Relaxed structures from a DFT study of the reaction GeH4(g) + Cl* → GeH3* + HCl(g) (exchange with a surface group; the two bonds swap partners) at a surface Ge atom next to Ge on Cl-covered Si(001)-2×1

They can include metastable forms and reference structures, such as a clean host or a free molecule. Learned potentials proposed many of the starting structures, and made any amorphous part.

A slab (Cl16Ge3H36Si110), relaxed in r2SCAN+rVV10 with the first 64 atoms held:
165
Lattice="15.3748 0 0 0 15.3748 0 0 0 27.5" pbc="T T F"
H 1.922 0.789 6
H 5.766 0.789 6
H 9.609 0.789 6
H 13.453 0.789 6
H 1.922 3.055 6
H 5.766 3.055 6
H 9.609 3.055 6
H 13.453 3.055 6
H 1.922 4.633 6
H 5.766 4.633 6
H 9.609 4.633 6
H 13.453 4.633 6
H 1.922 6.899 6
H 5.766 6.899 6
H 9.609 6.899 6
H 13.453 6.899 6
H 1.922 8.476 6
H 5.766 8.476 6
H 9.609 8.476 6
H 13.453 8.476 6
H 1.922 10.742 6
H 5.766 10.742 6
H 9.609 10.742 6
H 13.453 10.742 6
H 1.922 12.32 6
H 5.766 12.32 6
H 9.609 12.32 6
H 13.453 12.32 6
H 1.922 14.586 6
H 5.766 14.586 6
H 9.609 14.586 6
H 13.453 14.586 6
Si 1.922 1.922 6.968
Si 5.766 1.922 6.968
Si 9.609 1.922 6.968
Si 13.453 1.922 6.968
Si 1.922 5.766 6.968
Si 5.766 5.766 6.968
Si 9.609 5.766 6.968
Si 13.453 5.766 6.968
Si 1.922 9.609 6.968
Si 5.766 9.609 6.968
Si 9.609 9.609 6.968
Si 13.453 9.609 6.968
Si 1.922 13.453 6.968
Si 5.766 13.453 6.968
Si 9.609 13.453 6.968
Si 13.453 13.453 6.968
Si 0 1.922 8.327
Si 3.844 1.922 8.327
Si 7.687 1.922 8.327
Si 11.531 1.922 8.327
Si 0 5.766 8.327
Si 3.844 5.766 8.327
Si 7.687 5.766 8.327
Si 11.531 5.766 8.327
Si 0 9.609 8.327
Si 3.844 9.609 8.327
Si 7.687 9.609 8.327
Si 11.531 9.609 8.327
Si 0 13.453 8.327
Si 3.844 13.453 8.327
Si 7.687 13.453 8.327
Si 11.531 13.453 8.327
Si 3.874 0 9.684
Si 7.656 0 9.684
Si 11.562 0 9.684
Si 15.345 0 9.684
Si 3.872 3.843 9.682
Si 7.657 3.843 9.684
Si 11.562 3.843 9.684
Si 15.346 3.843 9.682
Si 3.875 7.687 9.686
Si 7.66 7.687 9.688
Si 11.559 7.687 9.688
Si 15.343 7.687 9.686
Si 3.872 11.532 9.682
Si 7.657 11.531 9.684
Si 11.562 11.531 9.684
Si 15.346 11.532 9.682
Si 1.922 0 10.964
Si 9.609 0 10.962
Si 1.922 3.844 10.965
Si 9.609 3.843 10.965
Si 1.922 7.688 10.965
Si 9.61 7.687 10.977
Si 1.922 11.532 10.965
Si 9.61 11.531 10.964
Si 5.764 0 11.118
Si 13.454 0 11.118
Si 5.762 3.839 11.114
Si 13.456 3.84 11.115
Si 5.768 7.687 11.122
Si 13.45 7.687 11.122
Si 5.762 11.536 11.114
Si 13.456 11.535 11.115
Si 1.922 1.922 12.287
Si 9.609 1.921 12.287
Si 1.922 5.766 12.287
Si 9.61 5.759 12.296
Si 1.922 9.61 12.287
Si 9.61 9.615 12.296
Si 1.922 13.453 12.287
Si 9.609 13.454 12.285
Si 5.764 1.921 12.516
Si 13.454 1.921 12.516
Si 5.758 5.758 12.511
Si 13.459 5.758 12.513
Si 5.758 9.617 12.511
Si 13.46 9.617 12.513
Si 5.764 13.454 12.516
Si 13.454 13.454 12.516
Si 0.093 1.922 13.768
Si 3.75 1.922 13.768
Si 7.779 1.915 13.766
Si 11.439 1.915 13.766
Si 7.767 5.721 13.762
Si 11.451 5.723 13.765
Si 0.094 5.764 13.769
Si 3.749 5.764 13.77
Si 0.095 9.61 13.769
Si 3.749 9.611 13.769
Si 7.767 9.654 13.762
Si 11.451 9.653 13.766
Si 0.093 13.453 13.769
Si 3.75 13.453 13.769
Si 7.779 13.461 13.764
Si 11.439 13.461 13.765
Si 0.712 0 14.982
Si 3.131 0 14.982
Si 8.4 0 14.98
Si 10.818 0 14.981
Si 0.712 3.842 14.983
Si 3.131 3.843 14.984
Si 8.399 3.822 14.993
Si 10.818 3.822 14.993
Si 0.712 7.687 14.982
Si 3.131 7.688 14.982
Ge 8.356 7.688 14.995
Ge 10.859 7.687 15.002
Si 0.712 11.532 14.984
Si 3.132 11.532 14.984
Si 8.399 11.554 14.991
Si 10.819 11.554 14.992
Cl 0.008 0 16.916
Cl 3.835 0.001 16.916
Cl 11.524 -0.001 16.913
Cl 0.006 3.842 16.916
Cl 3.836 3.844 16.917
Cl 7.693 3.832 16.923
Cl 11.523 3.83 16.924
Cl 0.017 7.688 16.916
Cl 3.823 7.689 16.918
Cl 0.007 11.531 16.917
Cl 3.838 11.531 16.917
Cl 7.692 11.543 16.92
Cl 11.526 11.548 16.922
Cl 7.694 15.373 16.914
Cl 7.597 7.683 17.019
Cl 11.598 7.685 17.031
H 9.828 9.715 19.048
H 7.454 9.805 19.77
Ge 8.841 9.289 20.12
H 8.808 7.772 20.212
H 9.264 9.869 21.462

A slab (Cl15Ge3H35Si110), relaxed in r2SCAN+rVV10 with the first 64 atoms held:
163
Lattice="15.3748 0 0 0 15.3748 0 0 0 27.5" pbc="T T F"
H 1.922 0.789 6
H 5.766 0.789 6
H 9.609 0.789 6
H 13.453 0.789 6
H 1.922 3.055 6
H 5.766 3.055 6
H 9.609 3.055 6
H 13.453 3.055 6
H 1.922 4.633 6
H 5.766 4.633 6
H 9.609 4.633 6
H 13.453 4.633 6
H 1.922 6.899 6
H 5.766 6.899 6
H 9.609 6.899 6
H 13.453 6.899 6
H 1.922 8.476 6
H 5.766 8.476 6
H 9.609 8.476 6
H 13.453 8.476 6
H 1.922 10.742 6
H 5.766 10.742 6
H 9.609 10.742 6
H 13.453 10.742 6
H 1.922 12.32 6
H 5.766 12.32 6
H 9.609 12.32 6
H 13.453 12.32 6
H 1.922 14.586 6
H 5.766 14.586 6
H 9.609 14.586 6
H 13.453 14.586 6
Si 1.922 1.922 6.968
Si 5.766 1.922 6.968
Si 9.609 1.922 6.968
Si 13.453 1.922 6.968
Si 1.922 5.766 6.968
Si 5.766 5.766 6.968
Si 9.609 5.766 6.968
Si 13.453 5.766 6.968
Si 1.922 9.609 6.968
Si 5.766 9.609 6.968
Si 9.609 9.609 6.968
Si 13.453 9.609 6.968
Si 1.922 13.453 6.968
Si 5.766 13.453 6.968
Si 9.609 13.453 6.968
Si 13.453 13.453 6.968
Si 0 1.922 8.327
Si 3.844 1.922 8.327
Si 7.687 1.922 8.327
Si 11.531 1.922 8.327
Si 0 5.766 8.327
Si 3.844 5.766 8.327
Si 7.687 5.766 8.327
Si 11.531 5.766 8.327
Si 0 9.609 8.327
Si 3.844 9.609 8.327
Si 7.687 9.609 8.327
Si 11.531 9.609 8.327
Si 0 13.453 8.327
Si 3.844 13.453 8.327
Si 7.687 13.453 8.327
Si 11.531 13.453 8.327
Si 3.873 0 9.682
Si 7.656 0 9.683
Si 11.563 0 9.682
Si 15.344 0 9.684
Si 3.876 3.844 9.685
Si 7.656 3.843 9.683
Si 11.558 3.844 9.685
Si 15.346 3.842 9.681
Si 3.876 7.687 9.686
Si 7.659 7.687 9.688
Si 11.557 7.687 9.687
Si 15.343 7.688 9.685
Si 3.876 11.531 9.684
Si 7.657 11.532 9.683
Si 11.562 11.532 9.683
Si 15.347 11.533 9.682
Si 1.922 -0.001 10.964
Si 9.611 0.001 10.959
Si 1.922 3.842 10.962
Si 9.604 3.847 10.967
Si 1.922 7.687 10.963
Si 9.609 7.686 10.978
Si 1.923 11.531 10.964
Si 9.609 11.531 10.962
Si 5.763 0.001 11.115
Si 13.453 0 11.119
Si 5.768 3.846 11.121
Si 13.455 3.839 11.112
Si 5.768 7.687 11.125
Si 13.449 7.687 11.12
Si 5.768 11.529 11.12
Si 13.456 11.536 11.112
Si 1.921 1.921 12.286
Si 9.61 1.92 12.282
Si 1.919 5.764 12.284
Si 9.596 5.762 12.302
Si 1.922 9.609 12.286
Si 9.605 9.616 12.293
Si 1.922 13.452 12.287
Si 9.612 13.455 12.281
Si 5.763 1.921 12.512
Si 13.452 1.921 12.515
Si 5.774 5.766 12.527
Si 13.456 5.757 12.508
Si 5.773 9.61 12.522
Si 13.457 9.618 12.508
Si 5.762 13.454 12.511
Si 13.453 13.453 12.516
Si 0.092 1.921 13.767
Si 3.75 1.922 13.767
Si 7.779 1.915 13.757
Si 11.437 1.916 13.766
Si 11.444 5.72 13.753
Si 0.09 5.763 13.766
Si 3.75 5.761 13.762
Si 7.778 5.769 13.803
Si 0.091 9.611 13.766
Si 3.753 9.609 13.766
Si 7.785 9.611 13.781
Si 11.446 9.653 13.755
Si 0.093 13.452 13.767
Si 3.751 13.452 13.769
Si 7.779 13.464 13.754
Si 11.437 13.458 13.768
Si 0.712 -0.001 14.98
Si 3.131 0 14.98
Si 8.4 0.001 14.976
Si 10.817 0 14.979
Si 0.708 3.842 14.981
Si 3.128 3.843 14.98
Si 8.391 3.828 14.977
Si 10.812 3.825 14.988
Si 0.706 7.687 14.977
Si 3.121 7.684 14.965
Ge 10.83 7.685 14.968
Si 0.71 11.531 14.981
Si 3.129 11.528 14.981
Si 8.388 11.547 14.965
Si 10.808 11.548 14.988
Ge 8.332 7.699 15.13
Cl 0.009 -0.001 16.916
Cl 3.834 0 16.915
Cl 11.521 -0.001 16.914
Cl 0.003 3.843 16.915
Cl 3.828 3.845 16.918
Cl 7.668 3.797 16.91
Cl 11.502 3.835 16.927
Cl 0.041 7.687 16.922
Cl 3.801 7.666 16.913
Cl 0.002 11.53 16.914
Cl 3.828 11.522 16.919
Cl 11.492 11.53 16.929
Cl 7.646 11.561 16.892
Cl 7.692 15.371 16.91
Cl 11.69 7.665 16.967
Ge 7.928 7.854 17.521
H 6.492 8.269 17.786
H 8.902 8.91 18.015
H 8.244 6.502 18.136
